Relaxed structures from a DFT study of these cases:
- S in place of one Al atom in the top plane of the Al-terminated Al3Ta(110) surface
- S in place of one Al atom 1.1 Å below the Al-terminated Al3Ta(110) surface
- S in place of one Al atom 4.0 Å below the Al-terminated Al3Ta(110) surface
- S in place of one Al atom 5.3 Å below the Al-terminated Al3Ta(110) surface

They can include metastable forms, forms that only their symmetry keeps from distorting, and reference structures, such as a clean host or a free molecule. Many lattices were held, and may come from another functional. Learned potentials proposed many of the starting structures, and made any amorphous part.

A slab (41 Al, 1 S and 12 Ta atoms), relaxed in rev-vdW-DF2 with the first 18 atoms held:
54
Lattice="8.5481 0 0 -4.2741 8.1571 0 0 0 24.4" pbc="T T F"
Al 2.137 1.359 5.5
Al 6.411 1.359 5.5
Al -2.137 4.079 5.5
Al 2.137 4.079 5.5
Al -2.137 6.798 5.5
Al 2.137 6.798 5.5
Ta 0 0 6.859
Al 4.274 0 6.859
Al 0 2.719 6.859
Ta 4.274 2.719 6.859
Ta 0 5.438 6.859
Al 4.274 5.438 6.859
Al 2.137 1.359 8.219
Al 6.411 1.359 8.219
Al -2.137 4.079 8.219
Al 2.137 4.079 8.219
Al -2.137 6.798 8.219
Al 2.137 6.798 8.219
Al 0.001 0 9.588
Ta 4.274 0 9.617
Ta 0.002 2.719 9.605
Al 4.274 2.72 9.591
Al 0.001 5.437 9.591
Ta 4.272 5.438 9.604
Al 2.136 1.359 10.948
Al 6.416 1.363 10.936
Al -2.137 4.078 10.934
Al 2.137 4.078 10.938
Al -2.141 6.794 10.935
Al 2.138 6.798 10.948
Ta 0 0 12.309
Al 4.275 0 12.323
Al 0.016 2.717 12.317
Ta 4.28 2.724 12.326
Ta -0.007 5.433 12.325
Al 4.259 5.44 12.316
Al 6.411 1.359 13.62
Al -2.137 4.079 13.641
Al 2.137 4.079 13.643
Al -2.138 6.799 13.617
Al 2.133 1.353 13.659
Al 2.141 6.804 13.659
Ta 4.274 0 15.034
Ta -0.034 2.709 15.001
Ta 4.306 5.446 14.997
Al 4.212 2.701 15.205
Al 0.061 5.456 15.204
Al -4.273 8.155 15.206
Al 6.403 1.312 16.246
S -2.13 4.102 16.219
Al -2.125 6.839 16.243
Al 2.087 1.4 16.312
Al 2.137 4.079 16.326
Al 2.186 6.756 16.311

A slab (41 Al, 1 S and 12 Ta atoms), relaxed in rev-vdW-DF2 with the first 18 atoms held:
54
Lattice="8.5481 0 0 -4.2741 8.1571 0 0 0 24.4" pbc="T T F"
Al 2.137 1.359 5.5
Al 6.411 1.359 5.5
Al -2.137 4.079 5.5
Al 2.137 4.079 5.5
Al -2.137 6.798 5.5
Al 2.137 6.798 5.5
Ta 0 0 6.859
Al 4.274 0 6.859
Al 0 2.719 6.859
Ta 4.274 2.719 6.859
Ta 0 5.438 6.859
Al 4.274 5.438 6.859
Al 2.137 1.359 8.219
Al 6.411 1.359 8.219
Al -2.137 4.079 8.219
Al 2.137 4.079 8.219
Al -2.137 6.798 8.219
Al 2.137 6.798 8.219
Al 0 0.003 9.583
Ta -0.001 2.72 9.605
Al 4.285 2.72 9.587
Al -0.01 5.435 9.588
Ta 4.275 5.441 9.597
Ta 0.001 8.155 9.606
Al 2.136 1.365 10.944
Al 2.134 4.077 10.933
Al -2.138 6.799 10.939
Al 2.139 6.798 10.938
Al 6.415 1.364 10.955
Al -2.134 4.078 10.996
Ta 0 0.007 12.291
Al 4.284 0 12.313
Al -0.013 2.721 12.337
Ta 4.273 2.716 12.288
Ta 0.001 5.435 12.305
Al 4.27 5.436 12.293
Al 2.151 1.356 13.641
Al 2.147 4.072 13.627
Al -2.147 6.8 13.626
Al 2.13 6.805 13.629
Al 6.425 1.37 13.683
Al 6.4 4.097 13.812
Ta 4.238 5.477 14.956
Ta -0.012 8.149 15.004
Ta 0.014 2.688 15.115
Al 4.324 2.746 15.184
Al 0.023 5.436 15.193
Al 4.26 8.152 15.185
Al 2.177 1.326 16.287
Al 2.204 4.066 16.284
Al -2.189 6.69 16.253
Al 2.164 6.76 16.276
Al 6.333 1.247 16.365
S -1.224 3.026 17.226

A slab (41 Al, 1 S and 12 Ta atoms), relaxed in rev-vdW-DF2 with the first 18 atoms held:
54
Lattice="8.5481 0 0 -4.2741 8.1571 0 0 0 24.4" pbc="T T F"
Al 2.137 1.359 5.5
Al 6.411 1.359 5.5
Al -2.137 4.079 5.5
Al 2.137 4.079 5.5
Al -2.137 6.798 5.5
Al 2.137 6.798 5.5
Ta 0 0 6.859
Al 4.274 0 6.859
Al 0 2.719 6.859
Ta 4.274 2.719 6.859
Ta 0 5.438 6.859
Al 4.274 5.438 6.859
Al 2.137 1.359 8.219
Al 6.411 1.359 8.219
Al -2.137 4.079 8.219
Al 2.137 4.079 8.219
Al -2.137 6.798 8.219
Al 2.137 6.798 8.219
Al 0.001 0 9.579
Ta 4.274 0 9.61
Ta 0 2.723 9.615
Al 4.275 2.719 9.591
Al 0.001 5.439 9.591
Ta 4.274 5.435 9.615
Al 2.139 1.359 10.934
Al 6.41 1.359 10.934
Al -2.135 6.798 10.934
Al 2.136 6.798 10.934
Al -2.137 4.079 10.955
Al 2.137 4.079 10.955
Ta 0 0 12.247
Al 4.276 0 12.322
Al 0.001 2.698 12.339
Ta 4.274 2.725 12.328
Ta 0 5.432 12.328
Al 4.275 5.46 12.339
Al 2.114 1.344 13.634
Al 6.435 1.345 13.634
Al -2.16 6.812 13.634
Al 2.161 6.812 13.634
Al -2.137 4.078 13.67
Al 2.137 4.078 13.67
Ta 4.274 0 15.037
Ta 0 2.589 15.058
Ta 4.274 5.568 15.058
Al 4.274 2.799 15.183
Al 0 5.358 15.183
Al 2.215 1.372 16.282
Al 6.334 1.373 16.282
Al -2.137 4.079 16.344
Al 2.137 4.078 16.344
Al -2.06 6.785 16.283
Al 2.06 6.784 16.283
S -4.273 8.154 16.353

A slab (41 Al, 1 S and 12 Ta atoms), relaxed in rev-vdW-DF2 with the first 18 atoms held:
54
Lattice="8.5481 0 0 -4.2741 8.1571 0 0 0 24.4" pbc="T T F"
Al 2.137 1.359 5.5
Al 6.411 1.359 5.5
Al -2.137 4.079 5.5
Al 2.137 4.079 5.5
Al -2.137 6.798 5.5
Al 2.137 6.798 5.5
Ta 0 0 6.859
Al 4.274 0 6.859
Al 0 2.719 6.859
Ta 4.274 2.719 6.859
Ta 0 5.438 6.859
Al 4.274 5.438 6.859
Al 2.137 1.359 8.219
Al 6.411 1.359 8.219
Al -2.137 4.079 8.219
Al 2.137 4.079 8.219
Al -2.137 6.798 8.219
Al 2.137 6.798 8.219
Ta 4.274 0.016 9.598
Ta 0 2.704 9.598
Al 4.274 2.729 9.583
Al 0.001 5.438 9.564
Al 4.274 8.147 9.583
Ta 4.274 5.438 9.737
Al 2.137 1.359 10.934
Al 6.411 1.36 10.934
Al -2.075 4.066 10.93
Al 2.076 4.066 10.93
Al -2.075 6.81 10.93
Al 2.076 6.81 10.93
Al 4.275 0.036 12.298
Al 0.001 2.684 12.298
Ta 4.274 2.81 12.298
Ta 0 5.438 12.283
S 4.275 5.438 12.314
Ta 4.274 8.066 12.298
Al 2.137 1.36 13.626
Al 6.411 1.36 13.626
Al -2.061 4.068 13.622
Al 2.061 4.069 13.622
Al -2.061 6.809 13.622
Al 2.061 6.808 13.622
Ta 4.274 5.439 14.792
Ta 4.274 0.017 14.992
Ta 0 2.704 14.992
Al 4.274 2.739 15.203
Al 0 5.439 15.248
Al 4.274 8.139 15.204
Al 2.15 4.093 16.245
Al 6.397 4.093 16.245
Al -2.151 6.785 16.245
Al 2.15 6.785 16.245
Al 2.137 1.361 16.26
Al 6.411 1.361 16.26

A slab (41 Al, 1 S and 12 Ta atoms), relaxed in rev-vdW-DF2 with the first 18 atoms held:
54
Lattice="8.5481 0 0 -4.2741 8.1571 0 0 0 24.4" pbc="T T F"
Al 2.137 1.359 5.5
Al 6.411 1.359 5.5
Al -2.137 4.079 5.5
Al 2.137 4.079 5.5
Al -2.137 6.798 5.5
Al 2.137 6.798 5.5
Ta 0 0 6.859
Al 4.274 0 6.859
Al 0 2.719 6.859
Ta 4.274 2.719 6.859
Ta 0 5.438 6.859
Al 4.274 5.438 6.859
Al 2.137 1.359 8.219
Al 6.411 1.359 8.219
Al -2.137 4.079 8.219
Al 2.137 4.079 8.219
Al -2.137 6.798 8.219
Al 2.137 6.798 8.219
Al 0.001 0 9.582
Ta 4.274 0 9.616
Al 4.343 2.683 9.552
Al -0.068 5.474 9.552
Ta 0.041 2.772 9.662
Ta 4.233 5.386 9.661
Al 2.135 1.327 10.948
Al 2.139 6.83 10.947
Al 6.413 1.36 10.951
Al -2.137 4.079 10.953
S 2.137 4.079 10.96
Al -2.139 6.798 10.951
Ta 0 0 12.314
Al 4.275 0 12.325
Ta 4.234 2.771 12.265
Ta 0.04 5.387 12.265
Al -0.073 2.682 12.358
Al 4.348 5.475 12.358
Al 2.143 1.369 13.651
Al 6.391 1.352 13.664
Al -2.137 4.079 13.668
Al 2.137 4.079 13.706
Al -2.117 6.805 13.664
Al 2.132 6.788 13.651
Ta 4.274 0 15.019
Ta -0.003 2.721 15.021
Ta 4.277 5.436 15.021
Al 4.271 2.72 15.25
Al 0 0 15.272
Al 0.003 5.437 15.25
Al 2.141 1.369 16.303
Al 6.41 1.358 16.302
Al -2.137 4.078 16.3
Al 2.137 4.079 16.342
Al -2.137 6.799 16.302
Al 2.133 6.788 16.303
